Relaxed structures from a DFT study of these cases:
- (cyclopentadienyl)tris(dimethylamido)hafnium adsorbed on a full inhibitor layer of CF3COOH (bound by CF3COOH → C2OF3* + O* + ½ H2; 3.4 per nm²) on bare W(110)
- the reaction HfCp(NMe2)3 → C11H22HfN3* + H* (by C-H scission; HfCp(NMe2)3 = (cyclopentadienyl)tris(dimethylamido)hafnium) at a full inhibitor layer of CF3COOH (bound by CF3COOH → C2OF3* + O* + ½ H2; 3.4 per nm²) on bare W(110)
- (cyclopentadienyl)tris(dimethylamido)hafnium adsorbed on a full inhibitor layer of CF3COOH (bound by CF3COOH → C2OF3* + O* + ½ H2; 3.4 per nm²), less one molecule per cell, on bare W(110)
- the reaction HfCp(NMe2)3 → C11H22HfN3* + H* (by C-H scission; HfCp(NMe2)3 = (cyclopentadienyl)tris(dimethylamido)hafnium) at a full inhibitor layer of CF3COOH (bound by CF3COOH → C2OF3* + O* + ½ H2; 3.4 per nm²), less one molecule per cell, on bare W(110)

They can include metastable forms and reference structures, such as a clean host or a free molecule. Learned potentials proposed many of the starting structures, and made any amorphous part.

A slab (C21F15H23HfN3O10W84), relaxed in r2SCAN+rVV10 with the first 42 atoms held:
157
Lattice="12.9382 0 0 -5.9863 11.47 0 0 0 30" pbc="T T F"
W 3.862 0.273 6
W 11.586 0.819 6
W 6.373 1.365 6
W 1.159 1.912 6
W 8.883 2.458 6
W 3.669 3.004 6
W -1.545 3.55 6
W 6.179 4.096 6
W 0.965 4.643 6
W 8.69 5.189 6
W 3.476 5.735 6
W -1.738 6.281 6
W 5.986 6.827 6
W 0.772 7.374 6
W 8.497 7.92 6
W 3.283 8.466 6
W -1.931 9.012 6
W 5.793 9.558 6
W 0.579 10.104 6
W -4.635 10.651 6
W 3.09 11.197 6
W 0 0 8.235
W 7.724 0.546 8.235
W 2.51 1.092 8.235
W 10.235 1.639 8.235
W 5.021 2.185 8.235
W -0.193 2.731 8.235
W 7.531 3.277 8.235
W 2.317 3.823 8.235
W 10.042 4.37 8.235
W 4.828 4.916 8.235
W -0.386 5.462 8.235
W 7.338 6.008 8.235
W 2.124 6.554 8.235
W -3.09 7.101 8.235
W 4.635 7.647 8.235
W -0.579 8.193 8.235
W 7.145 8.739 8.235
W 1.931 9.285 8.235
W -3.283 9.832 8.235
W 4.441 10.378 8.235
W -0.772 10.924 8.235
W 3.693 2.994 10.414
W -1.739 6.276 10.446
W 8.513 7.927 10.446
W -1.912 9.02 10.437
W 3.87 0.277 10.465
W 11.588 0.814 10.452
W 6.377 1.382 10.509
W 1.164 1.9 10.498
W 8.897 2.457 10.475
W -1.532 3.548 10.478
W 6.157 4.118 10.499
W 0.957 4.636 10.469
W 8.671 5.181 10.5
W 3.464 5.732 10.472
W 5.98 6.84 10.479
W 0.782 7.37 10.458
W 3.296 8.477 10.494
W 5.806 9.581 10.537
W 0.593 10.129 10.495
W -4.633 10.632 10.516
W 3.072 11.212 10.489
W 2.557 1.052 12.614
W 2.428 3.754 12.626
W 2.063 6.472 12.639
W -3.057 7.117 12.56
W -0.61 8.136 12.616
W 10.292 1.785 12.7
W 5.028 2.175 12.722
W -0.223 2.72 12.677
W 7.543 3.271 12.708
W 10.023 4.395 12.687
W 4.833 4.885 12.678
W -0.363 5.488 12.678
W 7.35 6.141 12.737
W 4.562 7.713 12.684
W 7.144 8.645 12.749
W 1.871 9.244 12.715
W -3.244 9.861 12.684
W 4.37 10.496 12.713
W -0.746 10.907 12.676
W 12.842 0.138 12.767
W 7.823 0.615 12.787
H -2.235 8.322 13.768
O 6.037 0.791 13.902
O 9.054 5.807 13.871
O 2.879 7.831 13.863
O 0.172 9.493 13.877
O 2.708 10.619 13.927
C 6.055 3.636 14.225
O 0.042 4.226 14.234
C 1.395 4.765 14.173
O 6.201 5.072 14.206
C 5.613 9.137 14.187
O -4.579 9.726 14.202
C -4.485 11.185 14.156
O 9.043 1.578 14.302
C 9.038 3.009 14.258
O 5.7 10.579 14.268
H -2.647 6.557 15.494
C 1.811 0.147 15.557
F 2.032 1.466 15.64
C 5.733 3.18 15.642
C 1.799 5.094 15.581
F 5.142 7.318 15.609
C 5.317 8.656 15.581
F 4.558 2.5 15.697
C 9.365 3.525 15.658
F 10.57 4.17 15.7
F 3.08 5.476 15.671
H 1.026 8.604 15.976
F -3.061 10.996 16.042
F 6.665 2.343 16.134
F 8.462 4.417 16.108
F 1.059 6.108 16.133
H -0.91 6.841 16.133
F 4.22 9.223 16.111
C -1.975 7.038 16.201
H 8.567 7.531 16.327
F 1.63 4.047 16.407
F 6.33 8.929 16.436
F -5.163 11.322 16.427
F 5.623 4.205 16.494
H -0.326 9.61 16.503
F 9.443 2.544 16.559
H 1.324 10.2 16.692
C 0.704 9.298 16.758
N -2.428 7.799 17.12
H -4.075 9.09 17.132
C -3.874 8.021 17.166
H 2.515 7.58 17.649
H 4.466 0.906 17.667
H 5.985 0.071 18.016
H 8.667 7.621 18.102
N 0.766 8.668 18.075
C 5.005 0.322 18.42
C 2.11 8.256 18.41
H 2.779 9.124 18.46
H 2.374 0.06 18.615
Hf -1.111 8.676 18.715
N -1.728 10.596 18.779
H 5.155 0.965 19.298
H -2.23 5.736 19.313
C -3.019 10.959 19.338
H 2.127 7.749 19.374
H -3.6 10.074 19.61
H 0.387 6.063 19.762
C -1.779 6.536 19.882
C -0.402 6.7 20.132
H 3.081 0.109 20.239
C -2.47 7.608 20.506
H -3.54 7.757 20.508
C -0.234 7.883 20.895
C -1.516 8.438 21.137
H 0.704 8.295 21.234
H -1.724 9.341 21.691

A slab (C21F15H23HfN3O10W84), relaxed in r2SCAN+rVV10 with the first 42 atoms held:
157
Lattice="12.9382 0 0 -5.9863 11.47 0 0 0 30" pbc="T T F"
W 3.862 0.273 6
W 11.586 0.819 6
W 6.373 1.365 6
W 1.159 1.912 6
W 8.883 2.458 6
W 3.669 3.004 6
W -1.545 3.55 6
W 6.179 4.096 6
W 0.965 4.643 6
W 8.69 5.189 6
W 3.476 5.735 6
W -1.738 6.281 6
W 5.986 6.827 6
W 0.772 7.374 6
W 8.497 7.92 6
W 3.283 8.466 6
W -1.931 9.012 6
W 5.793 9.558 6
W 0.579 10.104 6
W -4.635 10.651 6
W 3.09 11.197 6
W 0 0 8.235
W 7.724 0.546 8.235
W 2.51 1.092 8.235
W 10.235 1.639 8.235
W 5.021 2.185 8.235
W -0.193 2.731 8.235
W 7.531 3.277 8.235
W 2.317 3.823 8.235
W 10.042 4.37 8.235
W 4.828 4.916 8.235
W -0.386 5.462 8.235
W 7.338 6.008 8.235
W 2.124 6.554 8.235
W -3.09 7.101 8.235
W 4.635 7.647 8.235
W -0.579 8.193 8.235
W 7.145 8.739 8.235
W 1.931 9.285 8.235
W -3.283 9.832 8.235
W 4.441 10.378 8.235
W -0.772 10.924 8.235
W 11.587 0.813 10.448
W 3.692 2.992 10.412
W -1.912 9.018 10.436
W 3.869 0.275 10.457
W 6.381 1.383 10.503
W 1.158 1.901 10.494
W 8.897 2.457 10.475
W -1.534 3.552 10.482
W 6.155 4.12 10.496
W 0.956 4.637 10.473
W 8.673 5.188 10.508
W 3.462 5.729 10.473
W -1.74 6.281 10.451
W 5.982 6.84 10.479
W 0.773 7.369 10.472
W 8.521 7.928 10.455
W 3.297 8.473 10.49
W 5.809 9.577 10.531
W 0.593 10.127 10.491
W -4.633 10.633 10.512
W 3.076 11.208 10.486
W 2.565 1.048 12.608
W 2.433 3.738 12.621
W 2.065 6.458 12.641
W -3.064 7.129 12.585
W -0.625 8.139 12.617
W 12.824 0.139 12.748
W 10.298 1.776 12.693
W 5.027 2.169 12.719
W -0.224 2.731 12.677
W 7.538 3.263 12.696
W 10.019 4.383 12.694
W 4.836 4.881 12.677
W -0.381 5.492 12.691
W 7.339 6.137 12.738
W 4.573 7.701 12.688
W 7.149 8.658 12.735
W 1.891 9.231 12.709
W -3.236 9.836 12.688
W 4.373 10.477 12.706
W -0.744 10.902 12.657
W 7.829 0.601 12.775
O 9.059 5.806 13.85
O 0.205 9.512 13.836
O 6.039 0.782 13.885
O 2.887 7.825 13.856
O 2.715 10.606 13.92
C -4.504 11.285 14.14
C 9.007 2.956 14.246
C 6.043 3.605 14.22
O 0.076 4.245 14.228
C 1.434 4.789 14.166
O 6.209 5.037 14.203
C 5.628 9.138 14.18
O -4.592 9.813 14.17
O 9.045 1.533 14.286
O 5.703 10.577 14.262
H -1.938 9.632 15.24
H 0.031 7.831 15.447
F 5.094 7.298 15.543
C 1.637 0.279 15.563
F 1.627 1.617 15.645
C 5.737 3.136 15.642
C 9.341 3.459 15.646
C 1.91 5.089 15.567
F 3.253 5.148 15.616
C -2.051 8.628 15.617
C 5.357 8.625 15.569
F 4.565 2.451 15.701
F 10.558 4.061 15.674
C -0.992 7.673 15.737
F 6.679 2.296 16.105
F 8.449 4.364 16.079
F 1.474 6.275 16.07
H 0.85 10.572 16.054
F -3.182 11.333 16.119
F 4.323 9.239 16.157
C -3.185 8.114 16.29
F 1.507 4.156 16.443
H -4.143 8.603 16.379
F 6.419 8.787 16.386
F -5.326 11.288 16.363
F 9.39 2.477 16.547
F 5.643 4.152 16.499
C -1.488 6.582 16.479
H -0.939 5.692 16.738
C -2.838 6.85 16.812
H -0.685 11.104 16.763
C 0.325 10.756 17.004
H 2.16 8.796 17.226
H 9.446 6.192 17.363
H 6.829 0.11 17.51
N 0.297 9.572 17.839
Hf -1.443 8.554 18.115
C 1.633 9.102 18.139
H 0.42 6.173 18.532
H 2.232 9.895 18.607
H -4.826 10.002 18.629
H 2.79 0.423 18.69
H 1.601 8.253 18.823
N -2.74 9.845 18.974
H 4.49 0.067 19.056
H -4.254 8.379 19.05
C -4.107 9.446 19.247
C -2.526 11.247 19.274
H -0.625 5.166 19.547
C -0.111 6.137 19.485
N -1.037 7.244 19.622
H 0.644 6.157 20.283
H -4.367 9.622 20.3
H -2.715 11.452 20.337
C -1.664 7.237 20.928
H -2.344 8.082 21.033
H -2.232 6.31 21.095
H -0.912 7.302 21.727

A slab (C21F15H23HfN3O10W84), relaxed in r2SCAN+rVV10 with the first 42 atoms held:
157
Lattice="12.9382 0 0 -5.9863 11.47 0 0 0 30" pbc="T T F"
W 3.862 0.273 6
W 11.586 0.819 6
W 6.373 1.365 6
W 1.159 1.912 6
W 8.883 2.458 6
W 3.669 3.004 6
W -1.545 3.55 6
W 6.179 4.096 6
W 0.965 4.643 6
W 8.69 5.189 6
W 3.476 5.735 6
W -1.738 6.281 6
W 5.986 6.827 6
W 0.772 7.374 6
W 8.497 7.92 6
W 3.283 8.466 6
W -1.931 9.012 6
W 5.793 9.558 6
W 0.579 10.104 6
W -4.635 10.651 6
W 3.09 11.197 6
W 0 0 8.235
W 7.724 0.546 8.235
W 2.51 1.092 8.235
W 10.235 1.639 8.235
W 5.021 2.185 8.235
W -0.193 2.731 8.235
W 7.531 3.277 8.235
W 2.317 3.823 8.235
W 10.042 4.37 8.235
W 4.828 4.916 8.235
W -0.386 5.462 8.235
W 7.338 6.008 8.235
W 2.124 6.554 8.235
W -3.09 7.101 8.235
W 4.635 7.647 8.235
W -0.579 8.193 8.235
W 7.145 8.739 8.235
W 1.931 9.285 8.235
W -3.283 9.832 8.235
W 4.441 10.378 8.235
W -0.772 10.924 8.235
W -1.76 6.278 10.414
W 8.514 7.927 10.443
W -1.913 9.02 10.431
W 3.868 0.284 10.471
W 11.583 0.812 10.451
W 6.376 1.387 10.508
W 1.164 1.905 10.506
W 8.896 2.459 10.484
W 3.682 3.013 10.455
W -1.536 3.545 10.476
W 6.152 4.119 10.497
W 0.967 4.632 10.47
W 8.668 5.181 10.5
W 3.461 5.733 10.477
W 5.98 6.839 10.479
W 0.773 7.369 10.465
W 3.296 8.476 10.494
W 5.806 9.577 10.529
W 0.594 10.132 10.491
W -4.632 10.632 10.507
W 3.074 11.212 10.492
W 2.573 1.009 12.61
W -0.412 5.516 12.625
W 2.118 6.435 12.645
W -3.063 7.12 12.559
W -0.615 8.131 12.585
W 10.29 1.771 12.704
W 5.029 2.17 12.727
W -0.192 2.691 12.667
W 7.542 3.273 12.694
W 2.391 3.78 12.702
W 10.072 4.384 12.713
W 4.835 4.879 12.687
W 7.351 6.13 12.726
W 4.578 7.703 12.69
W 7.152 8.649 12.726
W 1.899 9.231 12.702
W -3.234 9.823 12.671
W 4.371 10.488 12.716
W -0.74 10.89 12.674
W 12.841 0.135 12.762
W 7.814 0.604 12.789
O 9.058 5.803 13.833
O 6.043 0.778 13.898
O 2.889 7.83 13.853
O 0.19 9.454 13.852
O 2.713 10.614 13.924
C -4.482 11.149 14.134
C 9.029 2.991 14.247
O 1.006 3.608 14.192
C 6.04 3.623 14.219
O 6.235 5.047 14.198
C 0.961 5.069 14.178
C 5.634 9.12 14.175
O -4.572 9.691 14.183
O 9.034 1.564 14.306
O 5.716 10.561 14.256
H -2.865 8.098 15.326
C 1.769 0.132 15.543
F 2.136 1.43 15.555
C 5.712 3.176 15.64
C 9.36 3.54 15.636
F 10.544 4.219 15.642
C 1.178 5.504 15.603
F 5.134 7.289 15.566
C 5.415 8.613 15.576
F 4.592 2.413 15.671
H -1.833 6.702 15.681
F 1.064 6.836 15.739
H -1.138 8.343 15.677
C -2.015 7.754 15.951
H 0.061 10.933 16.006
F 8.433 4.408 16.07
F 2.392 5.152 16.081
F -3.225 10.895 16.122
F 6.688 2.42 16.168
F 4.413 9.24 16.204
H 1.877 9.414 16.25
F 0.696 0.013 16.339
F 6.514 8.771 16.341
F 0.269 4.943 16.428
F 9.478 2.575 16.548
F 5.503 4.21 16.457
C -0.084 10.94 17.094
H 8.568 7.472 17.173
N -2.315 7.908 17.348
C 1.758 9.469 17.339
H -1.138 11.123 17.302
H 6.479 0.317 17.49
H 9.586 6.077 17.557
C -3.486 7.151 17.739
N 0.374 9.69 17.688
H 2.387 10.305 17.679
H 2.142 8.546 17.767
H 1.35 6.556 18.472
Hf -1.045 8.682 18.749
H -3.707 7.29 18.802
H -4.042 9.709 18.809
H -1.074 5.507 18.874
H -3.772 11.44 19.015
C 0.656 6.855 19.244
C -0.623 6.295 19.459
C -3.57 10.451 19.453
N -2.148 10.217 19.558
H 4.354 0.76 19.911
C 0.864 7.866 20.213
H 1.745 8.485 20.304
C -1.49 11.232 20.35
H -4.061 10.429 20.438
H -0.413 11.048 20.405
C -1.213 6.969 20.555
H -2.195 6.782 20.964
C -0.289 7.937 21.027
H -1.883 11.269 21.377
H -0.448 8.613 21.853

A slab (C21F15H23HfN3O10W84), relaxed in r2SCAN+rVV10 with the first 42 atoms held:
157
Lattice="12.9382 0 0 -5.9863 11.47 0 0 0 30" pbc="T T F"
W 3.862 0.273 6
W 11.586 0.819 6
W 6.373 1.365 6
W 1.159 1.912 6
W 8.883 2.458 6
W 3.669 3.004 6
W -1.545 3.55 6
W 6.179 4.096 6
W 0.965 4.643 6
W 8.69 5.189 6
W 3.476 5.735 6
W -1.738 6.281 6
W 5.986 6.827 6
W 0.772 7.374 6
W 8.497 7.92 6
W 3.283 8.466 6
W -1.931 9.012 6
W 5.793 9.558 6
W 0.579 10.104 6
W -4.635 10.651 6
W 3.09 11.197 6
W 0 0 8.235
W 7.724 0.546 8.235
W 2.51 1.092 8.235
W 10.235 1.639 8.235
W 5.021 2.185 8.235
W -0.193 2.731 8.235
W 7.531 3.277 8.235
W 2.317 3.823 8.235
W 10.042 4.37 8.235
W 4.828 4.916 8.235
W -0.386 5.462 8.235
W 7.338 6.008 8.235
W 2.124 6.554 8.235
W -3.09 7.101 8.235
W 4.635 7.647 8.235
W -0.579 8.193 8.235
W 7.145 8.739 8.235
W 1.931 9.285 8.235
W -3.283 9.832 8.235
W 4.441 10.378 8.235
W -0.772 10.924 8.235
W -1.761 6.278 10.415
W 8.514 7.926 10.444
W -1.913 9.02 10.431
W 3.868 0.284 10.471
W 11.583 0.813 10.452
W 6.376 1.388 10.51
W 1.164 1.905 10.505
W 8.897 2.458 10.483
W 3.682 3.013 10.454
W -1.536 3.546 10.477
W 6.153 4.119 10.495
W 0.967 4.632 10.47
W 8.668 5.18 10.5
W 3.461 5.733 10.477
W 5.98 6.838 10.479
W 0.772 7.369 10.464
W 3.297 8.476 10.494
W 5.806 9.577 10.528
W 0.594 10.132 10.491
W -4.632 10.632 10.507
W 3.074 11.212 10.492
W 2.573 1.01 12.609
W -0.413 5.516 12.626
W 2.117 6.435 12.645
W -3.064 7.12 12.56
W -0.616 8.131 12.585
W 10.289 1.771 12.703
W 5.032 2.168 12.726
W -0.192 2.692 12.667
W 7.543 3.275 12.694
W 2.391 3.78 12.703
W 10.071 4.385 12.713
W 4.836 4.878 12.685
W 7.35 6.129 12.729
W 4.577 7.704 12.689
W 7.152 8.651 12.724
W 1.899 9.23 12.703
W -3.234 9.823 12.67
W 4.37 10.487 12.716
W -0.739 10.889 12.673
W 12.841 0.135 12.761
W 7.815 0.603 12.79
O 9.057 5.802 13.835
O 6.043 0.779 13.898
O 2.889 7.83 13.853
O 0.19 9.454 13.852
O 2.713 10.613 13.925
C -4.482 11.152 14.133
C 9.025 2.985 14.249
O 1.007 3.61 14.193
C 6.043 3.635 14.22
C 0.96 5.071 14.179
O 6.231 5.059 14.204
C 5.634 9.123 14.173
O -4.573 9.694 14.181
O 9.038 1.559 14.308
O 5.716 10.562 14.254
H -2.869 8.1 15.32
C 1.763 0.134 15.544
F 2.131 1.431 15.561
C 5.707 3.182 15.637
C 9.355 3.536 15.638
F 10.538 4.216 15.646
C 1.18 5.507 15.603
F 5.127 7.293 15.564
C 5.414 8.616 15.574
F 4.579 2.428 15.662
H -1.834 6.708 15.676
F 1.057 6.838 15.74
H -1.143 8.35 15.674
C -2.02 7.759 15.946
H 0.1 10.901 16.007
F 8.426 4.404 16.069
F 2.398 5.163 16.076
F -3.236 10.894 16.128
F 6.675 2.415 16.163
F 4.416 9.248 16.201
F 0.685 0.015 16.334
F 6.515 8.768 16.338
H 1.9 9.376 16.285
F 0.278 4.94 16.432
F 5.504 4.213 16.46
F 9.47 2.572 16.551
C -0.071 10.914 17.091
H 8.554 7.503 17.161
N -2.325 7.914 17.342
H -1.132 11.092 17.273
C 1.77 9.451 17.373
H 6.476 0.297 17.495
H 9.556 6.093 17.539
C -3.505 7.168 17.727
N 0.381 9.67 17.704
H 2.391 10.296 17.703
H 2.155 8.538 17.822
H 1.374 6.583 18.525
H -1.046 5.49 18.818
H -3.726 7.304 18.79
Hf -1.056 8.672 18.752
H -4.047 9.722 18.821
H -3.764 11.453 19.019
C 0.648 6.857 19.274
C -0.629 6.274 19.433
C -3.566 10.464 19.459
N -2.146 10.219 19.557
H 4.377 0.758 19.902
C 0.803 7.854 20.27
C -1.475 11.23 20.343
H 1.668 8.484 20.409
H -4.051 10.449 20.447
H -0.399 11.036 20.393
C -1.27 6.918 20.518
H -2.262 6.706 20.889
C -0.38 7.89 21.041
H -1.863 11.273 21.372
H -0.58 8.549 21.873

A slab (C21F15H23HfN3O10W84), relaxed in r2SCAN+rVV10 with the first 42 atoms held:
157
Lattice="12.9382 0 0 -5.9863 11.47 0 0 0 30" pbc="T T F"
W 3.862 0.273 6
W 11.586 0.819 6
W 6.373 1.365 6
W 1.159 1.912 6
W 8.883 2.458 6
W 3.669 3.004 6
W -1.545 3.55 6
W 6.179 4.096 6
W 0.965 4.643 6
W 8.69 5.189 6
W 3.476 5.735 6
W -1.738 6.281 6
W 5.986 6.827 6
W 0.772 7.374 6
W 8.497 7.92 6
W 3.283 8.466 6
W -1.931 9.012 6
W 5.793 9.558 6
W 0.579 10.104 6
W -4.635 10.651 6
W 3.09 11.197 6
W 0 0 8.235
W 7.724 0.546 8.235
W 2.51 1.092 8.235
W 10.235 1.639 8.235
W 5.021 2.185 8.235
W -0.193 2.731 8.235
W 7.531 3.277 8.235
W 2.317 3.823 8.235
W 10.042 4.37 8.235
W 4.828 4.916 8.235
W -0.386 5.462 8.235
W 7.338 6.008 8.235
W 2.124 6.554 8.235
W -3.09 7.101 8.235
W 4.635 7.647 8.235
W -0.579 8.193 8.235
W 7.145 8.739 8.235
W 1.931 9.285 8.235
W -3.283 9.832 8.235
W 4.441 10.378 8.235
W -0.772 10.924 8.235
W 3.693 2.993 10.419
W -1.739 6.275 10.443
W 8.513 7.928 10.445
W -1.912 9.021 10.435
W 3.871 0.277 10.468
W 11.586 0.815 10.451
W 6.376 1.38 10.511
W 1.164 1.901 10.498
W 8.895 2.458 10.476
W -1.534 3.548 10.479
W 6.156 4.117 10.499
W 0.958 4.635 10.47
W 8.67 5.182 10.5
W 3.464 5.731 10.473
W 5.98 6.839 10.478
W 0.783 7.37 10.456
W 3.297 8.477 10.492
W 5.806 9.582 10.535
W 0.594 10.13 10.494
W -4.632 10.634 10.516
W 3.072 11.212 10.489
W 2.555 1.052 12.618
W 2.426 3.756 12.635
W 2.064 6.472 12.636
W -3.058 7.12 12.557
W -0.608 8.134 12.606
W 10.29 1.786 12.703
W 5.03 2.173 12.728
W -0.225 2.72 12.676
W 7.54 3.272 12.707
W 10.021 4.397 12.688
W 4.833 4.884 12.68
W -0.363 5.487 12.674
W 7.352 6.14 12.735
W 4.565 7.711 12.682
W 7.149 8.646 12.743
W 1.874 9.243 12.713
W -3.244 9.862 12.687
W 4.367 10.497 12.711
W -0.742 10.903 12.676
W 12.839 0.137 12.762
W 7.823 0.616 12.791
H -2.242 8.346 13.749
O 6.038 0.783 13.91
O 9.056 5.818 13.871
O 2.881 7.831 13.86
O 0.18 9.472 13.879
O 2.707 10.619 13.931
C 6.049 3.622 14.23
O 0.031 4.224 14.23
C 1.381 4.772 14.177
O 6.203 5.058 14.204
C 5.617 9.133 14.177
O -4.582 9.734 14.202
C -4.495 11.196 14.157
O 9.046 1.587 14.309
C 9.036 3.019 14.259
O 5.701 10.575 14.262
H -2.464 6.711 15.491
C 1.752 0.162 15.566
C 1.757 5.134 15.586
F 5.132 7.31 15.586
C 5.33 8.644 15.568
F 2 1.475 15.653
F 4.577 2.456 15.71
C 5.729 3.173 15.65
C 9.363 3.554 15.651
F 10.549 4.234 15.678
F 3.033 5.527 15.689
H 0.41 10.176 15.876
F 8.44 4.423 16.105
F 0.997 6.148 16.105
H -0.811 7.384 16.071
F 4.254 9.229 16.116
F -3.156 10.988 16.1
F 6.682 2.368 16.16
C -1.893 7.352 16.159
H 8.59 7.38 16.331
F 1.585 4.098 16.427
F 6.357 8.888 16.416
F -5.26 11.364 16.4
F 5.583 4.204 16.488
F 9.477 2.581 16.558
H 2.02 8.637 16.826
H -0.948 10.755 16.832
C 0.122 10.503 16.877
C -3.932 7.978 17.144
N -2.474 8.032 17.069
H -4.323 8.992 17.088
H 0.665 11.425 17.113
C 1.779 9.046 17.812
N 0.391 9.451 17.863
H 2.442 9.903 17.978
H 8.707 7.542 18.101
H 3.363 1.174 18.218
H 5.038 0.754 18.602
H 1.993 8.286 18.562
Hf -1.342 9.033 18.724
C 4.008 0.662 18.944
H -2.043 5.904 19.028
H 0.568 6.473 19.032
H -4.434 11.122 18.988
N -2.362 10.739 19.098
C -1.563 6.667 19.623
C -0.184 6.958 19.637
C -3.703 10.643 19.651
H -4.013 9.601 19.771
H 3.921 1.195 19.901
C -2.211 7.548 20.525
C 0.025 8.031 20.538
H -3.771 11.128 20.635
H -3.267 7.561 20.751
H 0.972 8.498 20.761
C -1.228 8.391 21.097
H -1.403 9.172 21.821

A slab (C21F15H23HfN3O10W84), relaxed in r2SCAN+rVV10 with the first 42 atoms held:
157
Lattice="12.9382 0 0 -5.9863 11.47 0 0 0 30" pbc="T T F"
W 3.862 0.273 6
W 11.586 0.819 6
W 6.373 1.365 6
W 1.159 1.912 6
W 8.883 2.458 6
W 3.669 3.004 6
W -1.545 3.55 6
W 6.179 4.096 6
W 0.965 4.643 6
W 8.69 5.189 6
W 3.476 5.735 6
W -1.738 6.281 6
W 5.986 6.827 6
W 0.772 7.374 6
W 8.497 7.92 6
W 3.283 8.466 6
W -1.931 9.012 6
W 5.793 9.558 6
W 0.579 10.104 6
W -4.635 10.651 6
W 3.09 11.197 6
W 0 0 8.235
W 7.724 0.546 8.235
W 2.51 1.092 8.235
W 10.235 1.639 8.235
W 5.021 2.185 8.235
W -0.193 2.731 8.235
W 7.531 3.277 8.235
W 2.317 3.823 8.235
W 10.042 4.37 8.235
W 4.828 4.916 8.235
W -0.386 5.462 8.235
W 7.338 6.008 8.235
W 2.124 6.554 8.235
W -3.09 7.101 8.235
W 4.635 7.647 8.235
W -0.579 8.193 8.235
W 7.145 8.739 8.235
W 1.931 9.285 8.235
W -3.283 9.832 8.235
W 4.441 10.378 8.235
W -0.772 10.924 8.235
W 3.692 2.993 10.412
W -1.74 6.275 10.449
W 8.515 7.928 10.443
W -1.911 9.021 10.429
W 3.869 0.276 10.466
W 11.586 0.811 10.453
W 6.378 1.382 10.508
W 1.16 1.897 10.498
W 8.895 2.456 10.472
W -1.534 3.549 10.486
W 6.152 4.119 10.495
W 0.958 4.627 10.464
W 8.668 5.182 10.498
W 3.462 5.733 10.469
W 5.98 6.842 10.482
W 0.779 7.371 10.464
W 3.296 8.477 10.493
W 5.808 9.58 10.536
W 0.591 10.127 10.5
W -4.634 10.63 10.512
W 3.073 11.207 10.493
W 2.554 1.058 12.615
W 2.403 3.761 12.627
W 2.071 6.475 12.626
W -3.073 7.114 12.57
W -0.619 8.127 12.611
W 10.289 1.767 12.699
W 5.027 2.162 12.717
W -0.233 2.713 12.676
W 7.529 3.266 12.699
W 10.007 4.362 12.682
W 4.821 4.876 12.671
W -0.353 5.487 12.691
W 7.351 6.138 12.735
W 4.567 7.723 12.687
W 7.154 8.647 12.745
W 1.877 9.241 12.719
W -3.236 9.848 12.673
W 4.374 10.484 12.719
W -0.744 10.879 12.683
W 12.846 0.128 12.775
W 7.821 0.603 12.787
H -1.355 6.87 13.816
O 6.031 0.782 13.904
O 9.07 5.814 13.866
O 2.875 7.824 13.866
O 0.189 9.472 13.895
O 2.713 10.612 13.936
C 6.038 3.662 14.213
O -0.006 4.177 14.248
C 1.337 4.714 14.184
O 6.187 5.094 14.201
C 5.63 9.13 14.191
O -4.538 9.699 14.209
C -4.472 11.165 14.156
O 9.04 1.568 14.307
C 9.01 2.998 14.252
O 5.706 10.574 14.275
C 1.783 0.15 15.562
F 2.028 1.47 15.617
C 5.715 3.206 15.626
C 9.345 3.541 15.638
C 1.659 5.174 15.573
F 5.121 7.309 15.597
C 5.372 8.635 15.587
F 4.571 2.473 15.677
F 10.545 4.194 15.656
F 2.924 5.589 15.712
H -2.566 7.981 15.709
H -1.272 9.318 15.931
H 0.682 11.208 15.901
F 0.855 6.21 15.974
F 6.68 2.411 16.128
F 8.441 4.431 16.083
F -3.116 10.997 16.109
F 4.321 9.247 16.174
C -1.721 8.388 16.266
F 6.429 8.836 16.4
H 1.546 9.756 16.393
F -5.225 11.368 16.396
F 1.457 4.197 16.482
F 5.553 4.227 16.471
F 9.439 2.574 16.558
C 1.211 10.742 16.738
H 2.103 11.345 16.951
H -2.794 6.337 17.142
H 2.638 7.636 17.26
N -1.263 7.794 17.298
H -1.166 5.719 17.491
H 5.177 0.909 17.624
C -1.873 6.524 17.696
N 0.338 10.63 17.904
C 2.283 7.665 18.28
C 5.851 0.456 18.359
H 6.691 1.147 18.503
H 1.132 5.766 18.459
H -2.241 10.037 18.65
Hf 0.141 8.824 18.728
H -2.076 6.547 18.768
C 1.479 6.681 18.913
H 3.122 9.582 19.034
C 2.541 8.69 19.219
H 5.321 0.359 19.306
H -3.251 9.081 19.743
C -2.372 9.738 19.696
C 1.245 7.095 20.24
N -1.181 9.069 20.221
H -2.598 10.651 20.26
C 1.881 8.347 20.428
H 0.657 6.562 20.972
H 1.877 8.936 21.333
C -1.344 8.756 21.621
H -2.181 8.062 21.782
H -0.441 8.301 22.024
H -1.56 9.662 22.202
